Relaxed structures from a DFT study of an ordered monolayer of the alcohol C8H18O (R-OH → RO* + H*, R = octyl, H* on a surface anion) on bare monoclinic HfO2(-111)

They can include metastable forms, forms that only their symmetry keeps from distorting, and reference structures, such as a clean host or a free molecule. Many lattices were held, and may come from another functional. Learned potentials proposed many of the starting structures, and made any amorphous part.

A slab (16 C, 36 H, 12 Hf and 26 O atoms), relaxed in rev-vdW-DF2 with the first 12 atoms held:
90
Lattice="6.2653 3.6776 0 -5.6051 3.6776 0 0 0 42" pbc="T T F"
O -3.946 3.174 1
O 4.985 4.093 1.448
O -1.22 4.177 1.553
Hf -2.428 2.306 1.904
O 2.559 4.306 1.949
O 1.771 1.988 2.136
Hf 3.791 2.556 2.16
Hf 0.645 3.773 2.445
Hf -5.026 3.994 2.425
O 0.221 5.776 2.943
O -0.571 2.208 3.154
O -3.358 3.061 3.492
O 3.73 2.889 4.125
O 1.03 3.852 4.505
O 0.231 0.273 4.739
Hf -0.11 5.704 5.03
O -1.382 4.099 5.239
Hf -0.287 2.256 5.323
Hf -3.337 3.499 5.491
O -2.226 1.673 5.559
Hf 2.761 3.787 5.734
O 1.792 1.816 6.04
O 1.618 5.616 6.285
O 4.499 2.892 6.596
O -0.249 2.645 7.359
O -3.005 3.56 7.674
O 2.393 3.681 7.807
Hf 1.482 1.715 8.178
Hf 4.495 3.236 8.541
O -5.369 3.789 8.53
Hf 2.021 5.644 8.461
O 0.076 5.093 8.849
Hf -1.282 3.519 8.995
O -2.256 1.5 9.07
O -2.35 5.429 9.26
O 0.515 2.569 9.861
H 1.031 3.061 10.525
O 2.056 5.934 10.687
H -3.235 2.652 10.914
H 0.427 0.401 11.007
O -1.959 3.32 10.961
H 0.075 6.287 11.081
C 1.05 6.716 11.376
H 3.617 2.401 11.906
H 2.177 1.416 12.137
C -1.606 3.944 12.178
H -0.514 4.156 12.191
C -2.389 5.228 12.486
C 1.175 6.698 12.896
H 0.061 1.445 13.027
H -1.783 3.222 13.002
H 4.909 4.091 13.114
H -4.032 3.136 13.189
H 0.84 5.728 13.307
C -0.312 0.501 13.469
H 2.858 3.997 13.892
H 1.396 3.013 13.972
C -2.379 5.537 13.983
H -1.336 5.646 14.337
C 2.424 3.1 14.375
H -2.784 4.662 14.53
C -0.303 0.626 14.993
H -0.603 2.765 15.023
H -2.096 1.831 15.067
H 0.742 0.672 15.356
C -1.065 1.865 15.471
H 5.526 3.397 15.45
C 2.361 3.304 15.89
H 0.563 4.511 15.907
H 2.056 5.448 15.874
H 3.39 3.355 16.294
C 1.589 4.55 16.322
H 1.904 2.41 16.356
H -1.397 4.188 16.939
C -1.13 2.043 16.988
H -2.903 3.277 16.963
H -1.612 1.161 17.449
H -0.105 2.074 17.403
C -1.886 3.31 17.398
C 1.518 4.716 17.842
H -0.272 5.966 17.914
H 1.25 6.882 17.904
H 2.545 4.735 18.25
H 1.041 3.82 18.28
C 0.766 5.969 18.287
C -1.983 3.506 18.91
H -2.531 4.429 19.163
H -2.507 2.664 19.389
H -0.983 3.576 19.368
H 0.725 6.05 19.385

A slab (16 C, 36 H, 12 Hf and 26 O atoms), relaxed in rev-vdW-DF2 with the first 12 atoms held:
90
Lattice="6.2653 3.6776 0 -5.6051 3.6776 0 0 0 42" pbc="T T F"
O -3.946 3.174 1
O 4.985 4.093 1.448
O -1.22 4.177 1.553
Hf -2.428 2.306 1.904
O 2.559 4.306 1.949
O 1.771 1.988 2.136
Hf 3.791 2.556 2.16
Hf 0.645 3.773 2.445
Hf -5.026 3.994 2.425
O 0.221 5.776 2.943
O -0.571 2.208 3.154
O -3.358 3.061 3.492
O 3.722 2.891 4.134
O 1.033 3.848 4.506
O 0.231 0.272 4.737
Hf -0.108 5.694 5.029
O -1.387 4.097 5.246
Hf -0.293 2.256 5.3
O -2.227 1.67 5.545
Hf -3.357 3.482 5.489
Hf 2.745 3.806 5.777
O 1.782 1.815 6.064
O 1.613 5.61 6.309
O 4.515 2.898 6.593
O -0.234 2.656 7.341
O -3.043 3.567 7.619
O 2.388 3.669 7.863
Hf 1.483 1.712 8.174
Hf 4.558 3.174 8.522
Hf 2.098 5.641 8.687
O -5.311 3.769 8.762
O 0.097 5.043 8.85
O -2.096 1.452 8.88
Hf -1.357 3.507 8.879
O -2.34 5.417 9.252
O 0.339 2.577 9.963
O -2.991 3.124 10.293
H 0.08 1.769 10.45
H 1.265 3.755 10.568
O 1.921 4.517 10.705
H 3.285 3.009 11.148
H 3.895 4.699 11.149
H -3.65 4.799 11.375
C -3.286 3.759 11.524
C 3.066 4.048 11.46
H -1.314 4.529 11.946
H -4.091 3.194 12.04
H -1.516 2.798 12.215
C -2.01 3.776 12.371
C 2.923 4.104 12.975
H -1.241 0.883 13.149
H 4.663 2.841 13.244
H 2.185 3.361 13.332
H 2.556 5.098 13.284
C 4.306 3.834 13.579
C -2.144 3.992 13.879
H -0.082 4.584 14.133
H -2.562 4.99 14.106
H -0.352 2.849 14.222
H -2.858 3.258 14.3
C -0.774 3.822 14.543
H 0.215 0.824 15.11
C 4.401 3.913 15.101
H 0.622 6.438 15.198
H 4.019 4.893 15.447
H 3.746 3.151 15.564
C 5.843 3.726 15.58
C -0.741 3.884 16.069
H 1.085 2.739 16.232
H 1.333 4.483 16.184
H -1.149 4.851 16.42
H -1.405 3.105 16.49
C 0.678 3.698 16.61
H -3.776 4.413 17.039
H -3.985 2.666 17.082
C 6.032 3.775 17.095
H -0.622 1.057 17.487
C -4.374 3.61 17.508
H -0.185 6.664 17.573
C 0.788 3.723 18.134
H 2.665 2.616 18.271
H 2.867 4.381 18.25
H 0.366 4.67 18.516
H 0.156 2.921 18.56
C 2.228 3.564 18.625
C -4.155 3.618 19.02
H -3.087 3.512 19.274
H 1.093 0.881 19.47
H 1.567 6.469 19.506
H 2.289 3.569 19.724

A slab (16 C, 36 H, 12 Hf and 26 O atoms), relaxed in rev-vdW-DF2 with the first 12 atoms held:
90
Lattice="6.2653 3.6776 0 -5.6051 3.6776 0 0 0 42" pbc="T T F"
O -3.946 3.174 1
O 4.985 4.093 1.448
O -1.22 4.177 1.553
Hf -2.428 2.306 1.904
O 2.559 4.306 1.949
O 1.771 1.988 2.136
Hf 3.791 2.556 2.16
Hf 0.645 3.773 2.445
Hf -5.026 3.994 2.425
O 0.221 5.776 2.943
O -0.571 2.208 3.154
O -3.358 3.061 3.492
O 3.729 2.903 4.128
O 1.032 3.843 4.5
O 0.234 0.275 4.735
Hf -0.111 5.7 5.033
O -1.387 4.101 5.236
Hf -0.282 2.255 5.296
Hf -3.345 3.487 5.495
O -2.218 1.675 5.564
Hf 2.756 3.798 5.753
O 1.796 1.815 6.054
O 1.615 5.605 6.277
O 4.507 2.905 6.6
O -0.214 2.699 7.322
O -3.02 3.542 7.669
O 2.416 3.69 7.851
Hf 1.491 1.715 8.184
Hf 4.515 3.227 8.543
O -5.354 3.8 8.581
Hf 2.035 5.642 8.565
O 0.078 5.09 8.81
Hf -1.257 3.509 8.894
O -2.155 1.521 9.058
O -2.332 5.385 9.232
O 0.473 2.586 9.862
H 0.178 1.962 10.552
O 2.103 5.79 10.635
H -2.831 2.696 10.966
O -1.964 3.294 11.052
H -3.246 4.907 11.348
H 0.518 4.8 11.506
H 5.213 3.389 11.573
H -1.544 5.216 11.654
C 1.24 5.604 11.743
C -2.339 4.473 11.8
H 0.521 0.387 12.013
C 0.51 6.883 12.194
H 1.849 5.233 12.598
H 1.38 1.931 13.316
C -2.567 4.235 13.278
H -3.196 3.342 13.436
H 2.937 2.699 13.543
H 4.025 4.523 13.66
C 0.128 6.855 13.68
C 2.351 1.806 13.831
H -1.61 4.041 13.797
H -0.694 1.651 13.876
H -0.484 5.959 13.895
C 5.001 4.43 14.175
H 1.053 6.724 14.274
H 0.423 3.158 15.209
C 2.117 1.831 15.334
H 1.965 3.98 15.396
H 1.539 0.942 15.642
H -3.185 2.104 15.742
C 1.388 3.105 15.749
C 4.788 4.442 15.695
H -1.633 2.914 15.924
H -2.52 5.436 15.866
H 4.222 3.541 15.993
H -0.496 0.671 16.199
C -2.193 2.011 16.227
H -0.561 4.56 17.094
C 1.138 3.242 17.246
H 0.987 5.391 17.151
H 0.545 2.383 17.609
C 0.425 4.549 17.594
C -2.369 2.012 17.748
H 2.101 3.185 17.789
H -4.093 3.354 17.859
H 3.343 4.783 18.047
H -2.531 4.172 18.057
H -1.377 1.923 18.227
C -3.084 3.249 18.292
C 0.251 4.774 19.093
H -0.277 5.717 19.304
H -3.197 3.199 19.387
H -0.329 3.957 19.554
H 1.227 4.816 19.603

A slab (8 C, 18 H, 12 Hf and 25 O atoms), relaxed in rev-vdW-DF2 with the first 12 atoms held:
63
Lattice="6.2653 3.6776 0 -5.6051 3.6776 0 0 0 42" pbc="T T F"
O -3.946 3.174 1
O 4.985 4.093 1.448
O -1.22 4.177 1.553
Hf -2.428 2.306 1.904
O 2.559 4.306 1.949
O 1.771 1.988 2.136
Hf 3.791 2.556 2.16
Hf 0.645 3.773 2.445
Hf -5.026 3.994 2.425
O 0.221 5.776 2.943
O -0.571 2.208 3.154
O -3.358 3.061 3.492
O 3.719 2.88 4.134
O 1.025 3.83 4.499
O 0.238 0.272 4.724
Hf -0.117 5.698 5.046
Hf -0.278 2.235 5.274
O -1.378 4.102 5.291
O -2.226 1.679 5.53
Hf -3.351 3.486 5.497
Hf 2.757 3.793 5.76
O 1.789 1.809 6.091
O 1.623 5.597 6.257
O 4.53 2.982 6.602
O -0.252 2.571 7.318
O -3.071 3.536 7.672
O 2.421 3.655 7.862
Hf 1.474 1.692 8.259
O 0 5.07 8.508
Hf 4.497 3.21 8.571
Hf 1.994 5.608 8.579
Hf -1.252 3.469 8.786
O -5.36 3.781 8.759
O -2.189 1.561 9.11
O -2.337 5.35 9.327
O 0.418 2.719 9.876
H 0.94 3.481 10.28
O 1.723 5.061 10.521
H -3.03 3.46 10.832
H 3.535 4.686 11.484
C 2.592 5.252 11.632
C -3.345 3.052 11.817
H -1.475 5.113 11.844
H -4.267 3.613 12.057
H 2.103 4.852 12.543
H -1.352 2.739 12.596
C -2.244 3.35 12.832
C -1.859 4.832 12.844
H 5.473 3.286 12.857
H 2.839 1.769 12.997
H 0.097 4.59 13.733
H 0.623 1.515 13.84
H -2.572 3.042 13.843
C -0.816 5.196 13.897
C -0.452 6.68 13.88
H 4.247 3.604 14.091
H 1.552 6.458 14.649
C 0.334 1.189 14.854
H -1.19 4.919 14.902
C 0.649 7.055 14.873
H -0.53 1.8 15.16
H 1.169 1.423 15.532
H 0.336 6.759 15.892

A slab (8 C, 18 H, 12 Hf and 25 O atoms), relaxed in rev-vdW-DF2 with the first 12 atoms held:
63
Lattice="6.2653 3.6776 0 -5.6051 3.6776 0 0 0 42" pbc="T T F"
O -3.946 3.174 1
O 4.985 4.093 1.448
O -1.22 4.177 1.553
Hf -2.428 2.306 1.904
O 2.559 4.306 1.949
O 1.771 1.988 2.136
Hf 3.791 2.556 2.16
Hf 0.645 3.773 2.445
Hf -5.026 3.994 2.425
O 0.221 5.776 2.943
O -0.571 2.208 3.154
O -3.358 3.061 3.492
O 3.738 2.92 4.138
O 1.044 3.857 4.51
O 0.232 0.274 4.743
Hf -0.138 5.714 5.072
O -1.405 4.108 5.154
Hf -0.277 2.271 5.268
Hf -3.337 3.526 5.465
O -2.212 1.693 5.604
Hf 2.828 3.751 5.793
O 1.756 1.848 6.055
O 1.632 5.589 6.285
O 4.481 2.828 6.685
O -0.223 2.825 7.285
O -3.037 3.631 7.57
O 2.418 3.693 7.933
Hf 1.468 1.755 8.201
Hf 1.947 5.709 8.322
O 0.195 0.168 8.428
Hf -1.295 3.546 8.803
Hf 4.461 3.286 8.898
O 0.103 5.129 8.94
O -2.43 1.766 9.19
O -2.408 5.295 9.329
O 0.229 2.481 9.867
H -0.135 1.708 10.364
H -4.283 3.127 10.708
O 4.953 3.5 10.81
H 0.066 5.346 11.49
H -1.935 2.889 11.647
C -4.695 3.212 11.738
C 0.115 6.426 11.734
H 0.944 0.617 11.966
H 2.523 5.062 12.406
H 0.41 2.887 12.608
C -2.348 3.019 12.668
C 2.496 6.132 12.684
H -0.311 6.551 12.751
H -2.379 4.109 12.855
H -1.367 1.265 13.451
H 2.793 2.701 13.474
C 0.014 2.923 13.642
C -1.404 2.349 13.665
H 2.09 6.18 13.713
H -0.018 3.996 13.914
H 0.98 1.114 14.32
C 2.407 2.735 14.507
C 0.98 2.19 14.575
H -1.823 2.447 14.686
H 2.448 3.785 14.838
H 3.095 2.155 15.143
H 0.605 2.253 15.613

A slab (8 C, 18 H, 12 Hf and 25 O atoms), relaxed in rev-vdW-DF2 with the first 12 atoms held:
63
Lattice="6.2653 3.6776 0 -5.6051 3.6776 0 0 0 42" pbc="T T F"
O -3.946 3.174 1
O 4.985 4.093 1.448
O -1.22 4.177 1.553
Hf -2.428 2.306 1.904
O 2.559 4.306 1.949
O 1.771 1.988 2.136
Hf 3.791 2.556 2.16
Hf 0.645 3.773 2.445
Hf -5.026 3.994 2.425
O 0.221 5.776 2.943
O -0.571 2.208 3.154
O -3.358 3.061 3.492
O 3.723 2.894 4.134
O 1.03 3.834 4.499
O 0.237 0.273 4.729
Hf -0.117 5.699 5.046
Hf -0.277 2.241 5.273
O -1.382 4.101 5.262
O -2.219 1.677 5.548
Hf -3.349 3.485 5.494
Hf 2.758 3.795 5.764
O 1.794 1.812 6.079
O 1.622 5.598 6.261
O 4.512 2.946 6.612
O -0.225 2.634 7.308
O -3.036 3.548 7.657
O 2.43 3.666 7.88
Hf 1.495 1.693 8.229
Hf 4.496 3.215 8.579
O -5.364 3.803 8.648
O 0.015 5.085 8.596
Hf 2.01 5.636 8.582
Hf -1.247 3.47 8.795
O -2.151 1.564 9.105
O -2.347 5.336 9.342
O 0.439 2.673 9.876
H 1.002 3.351 10.314
O 1.842 5.418 10.544
H -0.433 0.307 11.243
H -0.114 5.218 11.236
H -3.662 4.32 11.454
C 0.882 5.6 11.565
C 0.734 7.052 12.015
C -4.204 4.046 12.377
H 1.186 4.987 12.435
H 2.773 2.889 12.464
H 0.426 2.258 12.788
H -3.556 3.327 12.913
H 5.669 3.367 12.894
C 1.207 1.616 13.242
C 2.484 2.436 13.434
H 3.674 4.922 13.515
H -2.287 5.441 13.714
H 0.812 1.31 14.231
H 1.405 4.1 14.305
C 2.339 3.534 14.491
C 3.514 4.512 14.53
H 4.439 3.962 14.785
H -3.863 2.556 15.279
C -2.954 1.979 15.522
H -2.103 2.679 15.513
H 2.21 3.068 15.487
H 3.197 5.278 16.55
